Relaxed point defects in Ni5Ge2 (P63cm)

Each is one defect in a periodic cell, named by the atoms that it adds and removes. Nearby atoms may have rearranged, and its site needn't be the most stable one. Unless it was free, the lattice is the bulk crystal's, which may come from another functional.

One interstitial B atom (BGe24Ni60), relaxed in r2SCAN with the lattice free:
85
Lattice="3.3674 5.8319 0.0001 3.3671 -5.8319 -0.0001 0.0006 -0.0001 -24.6423" pbc="T T T"
Ge 1.135 -1.91 -23.782
Ge 4.554 -0.035 -23.782
Ge 1.101 1.899 -23.782
Ni 3.386 1.928 -23.006
Ni 3.386 -1.959 -22.894
Ni 1.863 0 -22.505
Ni 5.818 1.575 -22.505
Ni 2.477 4.212 -22.505
Ni 1.293 -2.18 -21.4
Ni 4.241 -0.036 -21.4
Ni 1.257 2.171 -21.4
Ge 0.019 -0.015 -20.979
Ge 3.386 1.929 -20.505
Ge 3.385 -1.959 -20.373
Ni 2.077 0.114 -19.955
Ni 5.613 1.703 -19.956
Ni 2.467 3.97 -19.955
Ni 4.419 -3.582 -18.871
Ni 1.462 -2.043 -18.872
Ni 4.275 -0.252 -18.872
Ni 0.019 -0.015 -18.383
Ni 3.385 1.928 -17.96
Ge 2.402 -3.829 -17.555
Ge 5.497 -1.876 -17.555
Ge 2.258 -0.174 -17.555
Ni 3.387 -1.96 -16.522
Ni 4.678 0.217 -16.445
Ni 1.255 1.663 -16.444
Ni 4.224 3.901 -16.445
B 3.385 1.928 -15.928
Ni 2.54 0.104 -15.118
Ni 5.39 2.107 -15.117
Ni 2.231 3.571 -15.119
Ge 0.019 -0.017 -14.999
Ge 3.387 -1.96 -14.119
Ni 1.04 -1.761 -13.816
Ni 4.733 -0.028 -13.816
Ni 1.019 1.74 -13.816
Ge 3.386 1.927 -13.64
Ni 2.193 -3.626 -12.536
Ni 5.425 -2.162 -12.536
Ni 2.542 -0.095 -12.536
Ni 0.019 -0.017 -12.323
Ge 1.127 -1.889 -11.401
Ge 4.578 -0.038 -11.401
Ge 1.086 1.879 -11.401
Ni 3.385 1.928 -10.63
Ni 3.386 -1.959 -10.53
Ni 1.878 0 -10.135
Ni 5.808 1.588 -10.134
Ni 2.47 4.198 -10.135
Ni 1.282 -2.187 -9.012
Ni 4.24 -0.025 -9.013
Ni 1.267 2.165 -9.013
Ge 0.018 -0.015 -8.642
Ge 3.386 -1.96 -7.962
Ge 3.386 1.929 -8.015
Ni 2.096 -0.001 -7.631
Ni 5.701 1.777 -7.63
Ni 2.359 4.01 -7.631
Ni 1.279 -2.156 -6.434
Ni 4.268 -0.037 -6.434
Ni 1.242 2.147 -6.434
Ni 0.018 -0.015 -6.141
Ge 2.266 -3.924 -5.265
Ge 2.243 -0.008 -5.265
Ge 2.28 3.886 -5.265
Ni 3.386 -1.959 -4.386
Ni 3.385 1.928 -4.366
Ni 0.944 -1.614 -4.03
Ni 4.906 -0.018 -4.03
Ni 0.94 1.585 -4.03
Ni 2.13 -3.681 -2.87
Ni 2.522 -0.012 -2.87
Ni 2.137 3.646 -2.87
Ge 0.018 -0.016 -2.519
Ge 3.385 -1.96 -1.843
Ge 3.386 1.928 -1.819
Ni 1.061 -1.81 -1.507
Ni 4.677 -0.021 -1.507
Ni 1.051 1.785 -1.507
Ni 2.134 -3.691 -0.277
Ni 2.512 -0.011 -0.277
Ni 2.143 3.654 -0.277
Ni 0.018 -0.016 -0.025

One Ni vacancy (Ge36Ni89), relaxed in r2SCAN:
125
Lattice="-10.1077 -5.8357 0 10.1077 -5.8357 0 0 0 12.2645" pbc="T T T"
Ge 1.14 -9.839 0.899
Ge -2.251 -7.758 0.868
Ge 4.466 -7.765 0.871
Ge -5.568 -5.836 0.891
Ge 1.144 -5.836 0.881
Ge 7.865 -5.836 0.854
Ge -2.251 -3.914 0.868
Ge 4.466 -3.906 0.871
Ge 1.14 -1.832 0.899
Ni 0.019 -7.811 1.736
Ni 6.737 -7.778 1.742
Ni -6.747 -7.743 1.746
Ni -6.747 -3.929 1.746
Ni 0.019 -3.861 1.736
Ni 6.737 -3.893 1.742
Ni -0.919 -10.094 2.088
Ni -4.284 -7.451 2.118
Ni 2.446 -7.459 2.122
Ni -1.485 -5.836 2.113
Ni 5.213 -5.836 2.108
Ni -4.284 -4.22 2.118
Ni 2.446 -4.213 2.122
Ni -0.919 -1.577 2.088
Ni 1.256 -9.546 3.244
Ni 1.256 -2.126 3.244
Ni -2.097 -8.011 3.253
Ni 4.629 -8.016 3.258
Ni -5.806 -5.836 3.292
Ni 0.871 -5.836 3.261
Ni 7.601 -5.836 3.252
Ni -2.097 -3.661 3.253
Ni 4.629 -3.656 3.258
Ge -10.041 -5.836 3.551
Ge -3.344 -5.836 3.62
Ge 3.365 -5.836 3.62
Ge -3.358 -9.726 4.29
Ge -6.732 -7.766 4.273
Ge 0.016 -7.793 4.286
Ge -6.732 -3.905 4.273
Ge 0.016 -3.878 4.286
Ge -3.358 -1.945 4.29
Ni -1.022 -9.893 4.611
Ni -4.394 -7.637 4.636
Ni 2.343 -7.65 4.631
Ni -8.023 -5.836 4.628
Ni -1.274 -5.836 4.631
Ni 5.447 -5.836 4.626
Ni -4.394 -4.034 4.636
Ni 2.343 -4.022 4.631
Ni -1.022 -1.778 4.611
Ni 1.248 -9.523 5.83
Ni -2.109 -7.995 5.831
Ni 4.621 -7.989 5.835
Ni -5.852 -5.836 5.846
Ni 0.895 -5.836 5.83
Ni 7.625 -5.836 5.822
Ni -2.109 -3.676 5.831
Ni 4.621 -3.682 5.835
Ni 1.248 -2.149 5.83
Ni -10.101 -5.836 6.108
Ni -3.355 -5.836 6.122
Ni 3.373 -5.836 6.123
Ge -1.109 -9.755 6.989
Ge -4.485 -7.752 7.001
Ge 2.254 -7.761 7
Ge -7.886 -5.836 7.003
Ge -1.133 -5.836 7.001
Ge 5.595 -5.836 6.997
Ge -4.485 -3.92 7.001
Ge 2.254 -3.911 7
Ge -1.109 -1.916 6.989
Ni -3.374 -9.719 7.876
Ni 3.364 -9.726 7.888
Ni -0.005 -7.785 7.891
Ni -0.005 -3.886 7.891
Ni -3.374 -1.953 7.876
Ni 3.364 -1.945 7.888
Ni 0.923 -10.069 8.241
Ni -2.45 -7.428 8.239
Ni 4.288 -7.439 8.243
Ni 1.511 -5.836 8.243
Ni 8.236 -5.836 8.234
Ni -2.45 -4.243 8.239
Ni 4.288 -4.233 8.243
Ni 0.923 -1.603 8.241
Ni -5.237 -5.836 8.256
Ni -1.261 -9.499 9.386
Ni -4.633 -8.004 9.396
Ni 2.106 -8.009 9.4
Ni -7.612 -5.836 9.408
Ni -0.863 -5.836 9.398
Ni 5.862 -5.836 9.389
Ni -4.633 -3.667 9.396
Ni 2.106 -3.662 9.4
Ni -1.261 -2.172 9.386
Ge 10.089 -5.836 9.732
Ge -3.391 -5.836 9.76
Ge 3.359 -5.836 9.752
Ge 3.36 -9.725 10.437
Ge -0.002 -7.79 10.446
Ge 6.727 -7.785 10.423
Ge -0.002 -3.881 10.446
Ge 6.727 -3.886 10.423
Ge 3.36 -1.947 10.437
Ni 8.007 -5.836 10.747
Ni 1.038 -9.895 10.774
Ni -2.336 -7.631 10.76
Ni 4.393 -7.634 10.77
Ni -5.478 -5.836 10.793
Ni 1.286 -5.836 10.771
Ni -2.336 -4.04 10.76
Ni 4.393 -4.037 10.77
Ni 1.038 -1.777 10.774
Ni -1.248 -9.513 11.958
Ni -4.617 -7.992 11.978
Ni 2.093 -8.004 11.992
Ni -0.884 -5.836 11.97
Ni 5.839 -5.836 11.961
Ni -4.617 -3.679 11.978
Ni 2.093 -3.667 11.992
Ni -1.248 -2.159 11.958
Ni -7.653 -5.836 12.102
Ni 10.067 -5.836 12.219
Ni -3.369 -5.836 12.253
Ni 3.355 -5.836 12.261

One Ge vacancy (Ge35Ni90, net moment 1.6 μB), relaxed in r2SCAN:
125
Lattice="-10.1077 -5.8357 0 10.1077 -5.8357 0 0 0 12.2645" pbc="T T T"
Ge 1.133 -9.759 0.863
Ge 4.498 -7.759 0.868
Ge -2.25 -7.747 0.862
Ge -5.597 -5.836 0.874
Ge 1.158 -5.836 0.867
Ge 7.902 -5.836 0.864
Ge -2.25 -3.924 0.862
Ge 4.498 -3.913 0.868
Ge 1.133 -1.913 0.863
Ni -3.343 -9.723 1.749
Ni 0.018 -7.785 1.735
Ni 0.018 -3.887 1.735
Ni -3.343 -1.949 1.749
Ni -6.713 -7.786 1.776
Ni -6.713 -3.885 1.776
Ni -0.892 -10.074 2.115
Ni -4.275 -7.43 2.111
Ni 2.466 -7.435 2.111
Ni -8.214 -5.836 2.107
Ni -1.505 -5.836 2.126
Ni 5.247 -5.836 2.107
Ni -4.275 -4.241 2.111
Ni 2.466 -4.236 2.111
Ni -0.892 -1.597 2.115
Ni 1.291 -9.499 3.261
Ni -2.086 -8.01 3.255
Ni 4.646 -8.007 3.265
Ni -5.848 -5.836 3.292
Ni 0.876 -5.836 3.255
Ni 7.641 -5.836 3.258
Ni -2.086 -3.661 3.255
Ni 4.646 -3.665 3.265
Ni 1.291 -2.173 3.261
Ge -10.062 -5.836 3.63
Ge -3.366 -5.836 3.642
Ge 3.403 -5.836 3.621
Ge -3.327 -9.733 4.288
Ge 0.025 -7.781 4.29
Ge 0.025 -3.89 4.29
Ge -3.327 -1.939 4.288
Ge -6.703 -7.776 4.352
Ge -6.703 -3.895 4.352
Ni -0.979 -9.872 4.649
Ni -4.376 -7.655 4.63
Ni 2.347 -7.624 4.631
Ni -7.973 -5.836 4.628
Ni -1.283 -5.836 4.639
Ni 5.486 -5.836 4.632
Ni -4.376 -4.016 4.63
Ni 2.347 -4.048 4.631
Ni -0.979 -1.799 4.649
Ni 1.393 -9.591 5.84
Ni -2.108 -7.989 5.832
Ni 4.635 -7.981 5.833
Ni 0.895 -5.836 5.829
Ni 7.682 -5.836 5.827
Ni -2.108 -3.683 5.832
Ni 4.635 -3.69 5.833
Ni 1.393 -2.081 5.84
Ni -3.387 -5.836 6.139
Ni 3.389 -5.836 6.123
Ni -9.998 -5.836 6.176
Ni -7.662 -5.836 6.945
Ge -1.097 -9.756 6.998
Ge -4.509 -7.746 6.987
Ge 2.247 -7.746 7.003
Ge -1.133 -5.836 7.005
Ge 5.624 -5.836 6.994
Ge -4.509 -3.925 6.987
Ge 2.247 -3.925 7.003
Ge -1.097 -1.915 6.998
Ni -3.371 -9.71 7.877
Ni 3.353 -9.689 7.904
Ni -0.009 -7.795 7.904
Ni -0.009 -3.877 7.904
Ni -3.371 -1.961 7.877
Ni 3.353 -1.983 7.904
Ni 0.956 -10.099 8.183
Ni -2.455 -7.428 8.226
Ni 4.292 -7.42 8.24
Ni -5.316 -5.836 8.162
Ni 1.489 -5.836 8.247
Ni 8.23 -5.836 8.237
Ni 4.292 -4.251 8.24
Ni -2.455 -4.243 8.226
Ni 0.956 -1.573 8.183
Ni -1.244 -9.508 9.385
Ni -4.637 -7.99 9.379
Ni 2.104 -7.986 9.402
Ni -7.603 -5.836 9.353
Ni -0.883 -5.836 9.404
Ni 5.88 -5.836 9.393
Ni -4.637 -3.682 9.379
Ni 2.104 -3.685 9.402
Ni -1.244 -2.163 9.385
Ge -10.097 -5.836 9.705
Ge -3.4 -5.836 9.72
Ge 3.362 -5.836 9.758
Ge -3.37 -9.721 10.416
Ge 3.352 -9.724 10.431
Ge -0.012 -7.78 10.441
Ge -0.012 -3.891 10.441
Ge -3.37 -1.951 10.416
Ge 3.352 -1.947 10.431
Ni 1.023 -9.874 10.751
Ni -2.344 -7.629 10.752
Ni 4.405 -7.64 10.761
Ni -5.456 -5.836 10.753
Ni 1.282 -5.836 10.765
Ni 8.044 -5.836 10.751
Ni -2.344 -4.042 10.752
Ni 4.405 -4.031 10.761
Ni 1.023 -1.798 10.751
Ni -7.622 -5.836 11.946
Ni -1.258 -9.521 11.974
Ni -4.626 -7.978 11.965
Ni 2.106 -7.981 11.969
Ni -0.888 -5.836 11.98
Ni 5.869 -5.836 11.962
Ni -4.626 -3.693 11.965
Ni 2.106 -3.69 11.969
Ni -1.258 -2.151 11.974
Ni -10.101 -5.836 12.241
Ni -3.378 -5.836 12.241
Ni 3.379 -5.836 12.255
